Relaxed surfaces of InBiO4 (P2/c)

Miller indices refer to the conventional cell with roughly a = 4.9 Å, b = 5.9 Å, c = 5.4 Å, beta = 90.5°. A slab's termination, or an adsorbate's site, needn't be the most stable one. Unless it was free, the lattice is the bulk crystal's, which may come from another functional.

A (110) slab (6 Bi, 6 In and 24 O atoms), relaxed in r2SCAN+rVV10 with the first 14 atoms held:
36
Lattice="5.375 0 0 0.1391 7.6506 0 0 0 25.738" pbc="T T F"
O 2.217 0.934 10.965
O 0.403 4.759 11.001
Bi 4.031 3.678 11.567
In 4.101 7.511 11.574
O 4.904 1.839 11.73
O 3.09 5.629 11.736
O 2.285 3.301 12.727
O 0.471 7.091 12.734
In 1.274 1.419 12.89
Bi 1.344 5.252 12.897
O 3.019 0.345 13.498
O 4.972 4.171 13.462
O 2.217 5.399 14.737
O 0.264 1.573 14.773
O 0.216 0.942 7.325
Bi 4.268 6.922 7.618
O 5.256 4.715 7.685
O 3.029 1.288 7.901
In 4.442 2.806 8.031
O 2.317 6.496 8.694
Bi 1.37 0.786 9.096
In 1.404 4.677 9.184
O 0.655 2.684 9.352
O 3.268 3.702 9.636
O 5.076 7.282 9.601
In 3.911 4.261 15.315
Bi 3.864 0.538 15.388
O 2.863 2.428 15.401
O 4.754 6.282 15.59
O 0.188 3.979 16.516
In 1.195 5.893 16.525
O 2.127 0.074 16.606
Bi 1.139 2.109 16.701
O 4.835 0.993 17.247
O 2.724 4.546 17.357
O 2.372 3.436 18.075

A (111) slab (8 Bi, 8 In and 32 O atoms), relaxed in r2SCAN+rVV10:
48
Lattice="7.4012 0 0 3.3967 6.8567 0 0 0 27.1946" pbc="T T F"
O 3.743 5.91 7.37
O 4.83 5.145 7.739
O 4.586 0.181 8.569
O 2.388 1.625 8.561
O 6.614 1.736 8.706
Bi 4.347 2.509 8.687
In 6.16 6.297 9.046
Bi 9.927 6.487 9.127
In 8.225 2.838 9.341
O 2.276 4.404 9.675
O 4.417 6.506 10.033
O 6.75 4.416 10.089
O 4.233 2.574 10.759
O 6.291 0.134 11.273
O 1.175 2.329 11.335
O 6.461 6.71 11.739
In 2.734 3.852 11.76
Bi 0.939 0.387 11.967
Bi 6.459 4.553 12.203
In 4.715 1.153 12.268
O 4.383 5.098 12.353
O 8.467 4.755 12.829
O 6.177 2.652 12.951
O 3.215 2.389 13.254
O 0.789 0.719 13.941
O 5.228 0.455 14.243
O 6.335 5.209 14.365
O 3.019 4.866 14.842
In 6.69 1.955 14.926
Bi 8.343 5.411 14.991
Bi 3.065 2.72 15.228
In 4.667 6.112 15.434
O 8.341 3.254 15.455
O 2.83 0.778 15.86
O 5.115 2.974 15.922
O 7.173 0.534 16.436
O 8.052 5.548 17.105
O 2.984 3.458 17.162
O 5.125 5.56 17.52
In 3.18 0.269 17.854
Bi 4.875 3.477 18.068
In 8.642 3.667 18.148
Bi 7.059 0.599 18.508
O 4.792 1.371 18.488
O 1.617 1.482 18.633
O 6.82 2.926 18.626
O 2.571 4.819 19.456
O 3.659 4.054 19.825

A (110) slab (6 Bi, 6 In and 24 O atoms), relaxed in r2SCAN+rVV10:
36
Lattice="5.375 0 0 0.1391 7.6506 0 0 0 24.5362" pbc="T T F"
O 2.882 0.263 7.321
O 0.418 3.295 7.254
O 5.345 0.469 7.914
Bi 4.182 2.16 7.949
O 3.225 4.311 7.888
In 4.233 6.274 7.942
O 0.738 5.806 8.753
In 1.566 0.142 9.142
Bi 1.455 3.922 9.078
O 2.499 2.074 9.221
O 5.116 2.819 9.776
O 3.354 6.678 9.825
O 0.423 0.225 11.001
O 2.322 4.156 10.962
In 4.069 3.08 11.613
O 5.066 5.026 11.746
Bi 4.185 6.851 11.683
O 3.111 1.156 11.767
O 0.448 2.625 12.79
O 2.403 6.495 12.769
Bi 1.329 0.799 12.853
In 1.445 4.57 12.923
O 5.091 7.425 13.535
O 3.192 3.495 13.574
O 2.16 0.973 14.711
O 0.398 4.832 14.76
O 3.015 5.576 15.315
In 3.948 7.508 15.395
Bi 4.059 3.729 15.458
O 4.776 1.845 15.784
In 1.281 1.377 16.594
O 2.289 3.34 16.649
Bi 1.332 5.491 16.588
O 0.17 7.182 16.622
O 2.633 7.388 17.215
O 5.096 4.356 17.282

A (11-1) slab (8 Bi, 8 In and 32 O atoms), relaxed in r2SCAN+rVV10 with the first 18 atoms held:
48
Lattice="7.1962 0 0 -3.2856 6.9106 0 0 0 26.7633" pbc="T T F"
In 0.665 0.134 11.348
O 2.729 0.684 11.276
Bi -0.978 3.58 11.342
O 5.798 0.306 11.876
O 4.759 5.027 12.047
O 0.482 4.839 12.345
O 2.804 3.08 12.998
O 5.723 2.892 13.296
O 0.773 0.702 13.467
In 5.906 0.875 13.995
Bi 4.263 4.339 14.001
O 3.842 0.324 14.067
O 2.729 5.627 14.394
Bi 2.308 1.612 14.46
In 0.665 5.077 14.466
O -1.399 5.249 14.994
O 0.848 3.059 15.165
O 3.767 2.871 15.463
O 1.139 4.663 6.903
O 4.622 3.99 7.543
Bi 1.209 1.105 7.757
In -0.574 4.346 7.815
O -0.536 2.221 7.871
Bi 2.807 5.361 8.023
In 4.614 2.063 8.406
O 2.522 2.377 8.714
O 4.537 0.036 8.839
O -2.72 6.769 9.246
O -0.491 4.946 9.84
O 2.361 4.837 10.074
O 4.663 2.682 10.398
O 0.53 2.287 10.892
In 2.579 2.862 10.887
Bi 0.978 6.302 10.854
O 6.123 1.147 16.074
O 1.864 0.93 16.429
O 0.77 5.678 16.572
In -1.308 5.811 17.084
Bi 0.374 2.365 17.163
O 3.847 5.248 17.461
In 3.913 3.034 17.578
O -1.193 3.694 17.633
Bi 2.275 6.707 17.603
O 1.887 3.311 18.19
O 4.163 1.112 18.344
O -0.055 0.889 18.55
O 1.221 5.112 19.304
O 0.001 5.232 19.321

A (120) slab (10 Bi, 10 In and 40 O atoms), relaxed in r2SCAN+rVV10 with the first 21 atoms held:
60
Lattice="5.375 0 0 0.2783 11.4738 0 0 0 26.9219" pbc="T T F"
O 2.356 4.307 11.24
In 4.101 3.093 11.462
Bi 1.344 0.525 11.969
O 5.25 10.792 12.148
O 5.044 4.911 12.26
O 0.471 2.315 12.42
O 0.542 7.907 12.532
Bi 4.17 6.701 12.71
In 1.413 4.132 13.217
O 3.158 2.918 13.439
O 3.229 8.488 13.512
O 2.424 5.964 13.682
O 2.217 0.059 13.755
In 4.24 10.319 13.977
Bi 1.483 7.75 14.484
O 5.111 6.544 14.662
O 4.904 0.662 14.774
O 0.61 9.54 14.934
O 0.403 3.659 15.046
Bi 4.031 2.452 15.225
In 1.552 11.358 15.732
O 4.486 0.531 7.238
O 5.345 1.607 7.372
Bi 4.297 4.201 7.606
O 0.336 5.819 7.853
O 3.522 0.485 8.272
O 2.263 3.434 8.286
O 3.184 5.83 8.481
In 1.614 1.613 8.841
In 4.511 7.42 9.038
O 3.153 9.08 9.069
O 5.148 3.644 9.529
Bi 1.508 5.048 9.499
O 0.341 9.215 9.487
O 0.364 0.548 10.027
Bi 4.331 10.625 10.062
O 0.698 6.696 10.301
O 2.884 1.389 10.703
In 1.772 8.475 10.8
O 3.407 7.169 10.923
O 2.69 10.277 11.395
O 2.96 4.16 15.877
O 3.365 10.238 16.068
O 2.397 1.597 16.344
O 2.292 7.37 16.268
In 3.884 5.991 16.416
O 4.982 7.769 16.947
O 4.977 2.337 17.195
Bi 1.328 3.827 17.234
O 5.32 5.235 17.727
Bi 4.264 9.47 17.736
O 0.677 10.772 17.688
O 2.518 5.478 18.119
In 3.416 1.515 18.229
In 1.203 7.083 18.163
O 2.606 8.672 18.779
O 1.919 2.732 18.871
O 3.584 11.117 18.992
O 5.448 8.664 19.382
Bi 1.49 10.259 19.596
